Relaxed structures: C2/c Ta6S(10-1) on Fd-3m Si(110)

1 cell of Ta6S(10-1) on 4 of Si(110), with [010] along [001]; the film is strained by +3.3% and +3.1% in the plane and −2.6% along its normal. The learned potential PET-MAD placed the film on the substrate, for up to three pairs of terminations. DFT then relaxed up to 6 Å on each side of the interface, with the rest of the substrate held and the rest of the film rigid, and the same atoms of each slab alone.

The interface (8 H, 8 S, 96 Si and 48 Ta atoms), relaxed in r2SCAN+rVV10:
160
Lattice="0 5.431 0 -15.3612 0 0 0 0 48" pbc="T T F"
H -15.353 2.223 6.777
H -11.513 2.223 6.777
H -7.673 2.223 6.777
H -3.832 2.223 6.777
H -13.43 4.58 6.776
H -9.589 4.58 6.776
H -5.749 4.58 6.776
H -1.909 4.58 6.776
Si -13.434 0.02 7.992
Si -9.593 0.02 7.992
Si -5.753 0.02 7.992
Si -1.913 0.02 7.992
Si -15.353 1.355 7.993
Si -11.513 1.355 7.993
Si -7.672 1.355 7.993
Si -3.832 1.355 7.993
Si -15.355 2.723 9.893
Si -11.515 2.723 9.893
Si -7.675 2.723 9.893
Si -3.834 2.723 9.893
Si -13.434 4.077 9.891
Si -9.594 4.077 9.891
Si -5.754 4.077 9.891
Si -1.913 4.077 9.891
Si -13.439 0.004 11.806
Si -9.598 0.004 11.806
Si -5.758 0.004 11.806
Si -1.918 0.004 11.806
Si -15.357 1.359 11.805
Si -11.517 1.359 11.805
Si -7.677 1.359 11.805
Si -3.836 1.359 11.805
Si -11.521 2.716 13.72
Si -7.681 2.716 13.72
Si -3.84 2.716 13.72
Si 0 2.716 13.72
Si -13.441 4.073 13.72
Si -9.601 4.073 13.72
Si -5.76 4.073 13.72
Si -1.92 4.073 13.72
Si -13.441 0 15.64
Si -9.601 0 15.64
Si -5.76 0 15.64
Si -1.92 0 15.64
Si -11.521 1.358 15.64
Si -7.681 1.358 15.64
Si -3.84 1.358 15.64
Si 0 1.358 15.64
Si -11.521 2.716 17.56
Si -7.681 2.716 17.56
Si -3.84 2.716 17.56
Si 0 2.716 17.56
Si -13.441 4.073 17.56
Si -9.601 4.073 17.56
Si -5.76 4.073 17.56
Si -1.92 4.073 17.56
Si -13.441 0 19.48
Si -9.601 0 19.48
Si -5.76 0 19.48
Si -1.92 0 19.48
Si -11.521 1.358 19.48
Si -7.681 1.358 19.48
Si -3.84 1.358 19.48
Si 0 1.358 19.48
Si -11.521 2.716 21.4
Si -7.681 2.716 21.4
Si -3.84 2.716 21.4
Si 0 2.716 21.4
Si -13.441 4.073 21.4
Si -9.601 4.073 21.4
Si -5.76 4.073 21.4
Si -1.92 4.073 21.4
Si -13.441 0 23.32
Si -9.601 0 23.32
Si -5.76 0 23.32
Si -1.92 0 23.32
Si -11.521 1.358 23.32
Si -7.681 1.358 23.32
Si -3.84 1.358 23.32
Si 0 1.358 23.32
Si -7.722 2.75 25.203
Si -3.823 2.72 25.208
Si -5.751 4.035 25.21
Si -9.664 4.071 25.235
Si -1.922 4.059 25.197
Si -15.353 2.729 25.258
Si -11.52 2.663 25.314
Si -13.409 4.073 25.256
Si -5.719 0.044 27.033
Si -7.711 1.25 26.983
Si -0.03 1.313 27.149
Si -3.842 1.421 27.139
Si -1.971 5.427 27.076
Si -13.406 0.038 27.164
Si -9.631 5.354 27.206
Si -11.487 1.427 27.385
Si -2.043 3.932 28.893
Si -7.857 2.193 29.062
Si -9.365 3.951 29.112
Si -3.988 2.655 29.183
Si -13.368 4.329 29.187
Si -5.707 4.697 29.198
Si -0.481 2.235 29.261
Si -11.496 2.815 29.493
Ta -13.726 1.848 30.554
Ta -7.765 0.016 30.737
Ta -6.014 2.666 30.699
Ta -0.035 4.493 30.717
S -2.398 5.175 30.846
S -10.22 0.545 31.112
Ta -4.682 0.07 31.511
Ta -9.004 2.709 31.521
Ta -12.271 4.633 31.507
Ta -1.385 1.814 31.73
Ta -11.776 1.947 32.579
Ta -4.211 2.767 32.713
Ta -14.429 0.485 32.938
Ta -14.448 3.197 33
Ta -6.84 4.09 32.987
Ta -6.841 1.359 33.052
Ta -1.732 4.541 33.217
Ta -9.411 5.422 33.345
Ta -4.55 0.019 34.403
Ta -12.17 4.574 34.383
Ta -1.222 1.765 34.602
Ta -8.955 2.798 34.627
S -11.023 1.329 34.843
S -3.303 3.286 34.87
Ta -13.491 1.786 35.21
Ta -5.851 2.806 35.247
Ta -14.883 4.668 35.543
Ta -7.239 5.333 35.548
Ta -2.118 4.676 36.458
Ta -9.833 5.343 36.47
Ta -3.58 1.77 36.745
Ta -11.269 2.804 36.755
S -6.042 1.361 37.186
S -13.72 3.208 37.197
Ta -0.441 1.777 37.372
Ta -8.126 2.798 37.376
Ta -4.912 4.579 37.642
Ta -12.6 0.001 37.651
Ta -15.333 4.632 38.687
Ta -7.657 5.377 38.684
Ta -10.272 1.344 38.883
Ta -2.587 3.235 38.876
Ta -2.619 0.513 38.987
Ta -10.305 4.065 39
Ta -5.242 1.972 39.414
Ta -12.922 2.616 39.431
Ta -0.444 1.936 40.317
Ta -8.125 2.655 40.313
Ta -4.661 4.603 40.497
Ta -12.348 5.423 40.507
S -6.787 0.562 41.03
S -14.472 4.036 41.038
Ta -9.418 0.001 41.176
Ta -1.748 4.594 41.175
Ta -3.087 1.993 41.289
Ta -10.765 2.587 41.299

The strained slab of C2/c Ta6S(10-1) alone (8 S and 48 Ta atoms), relaxed in r2SCAN+rVV10:
56
Lattice="0 5.431 0 -15.3612 0 0 0 0 24" pbc="T T F"
Ta -14.007 1.993 6.648
Ta -6.325 2.568 6.655
Ta -7.761 0.038 6.796
Ta -0.081 4.527 6.792
S -10.319 0.531 6.963
S -2.64 4.033 6.966
Ta -4.82 0.022 7.491
Ta -12.502 4.542 7.481
Ta -1.33 1.92 7.702
Ta -9.012 2.643 7.703
Ta -11.907 1.889 8.587
Ta -4.228 2.673 8.595
Ta -14.503 0.496 8.972
Ta -6.826 4.066 8.976
Ta -6.846 1.346 9.093
Ta -14.521 3.216 9.086
Ta -1.737 4.6 9.29
Ta -9.425 5.393 9.289
Ta -4.543 0.012 10.355
Ta -12.219 4.552 10.352
Ta -1.285 1.79 10.616
Ta -8.972 2.775 10.618
S -11.056 1.315 10.811
S -3.372 3.256 10.817
Ta -13.523 1.761 11.235
Ta -5.848 2.804 11.239
Ta -14.922 4.66 11.541
Ta -7.278 5.324 11.546
Ta -2.157 4.668 12.456
Ta -9.872 5.335 12.468
Ta -3.619 1.762 12.743
Ta -11.309 2.795 12.754
S -6.082 1.353 13.185
S -13.759 3.199 13.196
Ta -0.48 1.769 13.37
Ta -8.166 2.789 13.375
Ta -4.952 4.57 13.641
Ta -12.64 5.423 13.649
Ta -0.011 4.623 14.685
Ta -7.696 5.369 14.683
Ta -10.312 1.335 14.881
Ta -2.627 3.226 14.874
Ta -2.659 0.505 14.985
Ta -10.344 4.056 14.998
Ta -5.281 1.964 15.412
Ta -12.962 2.607 15.429
Ta -0.483 1.927 16.316
Ta -8.164 2.647 16.312
Ta -4.701 4.595 16.495
Ta -12.387 5.415 16.505
S -6.827 0.553 17.029
S -14.511 4.027 17.036
Ta -1.788 4.586 17.173
Ta -9.458 5.424 17.174
Ta -3.126 1.985 17.288
Ta -10.805 2.579 17.298
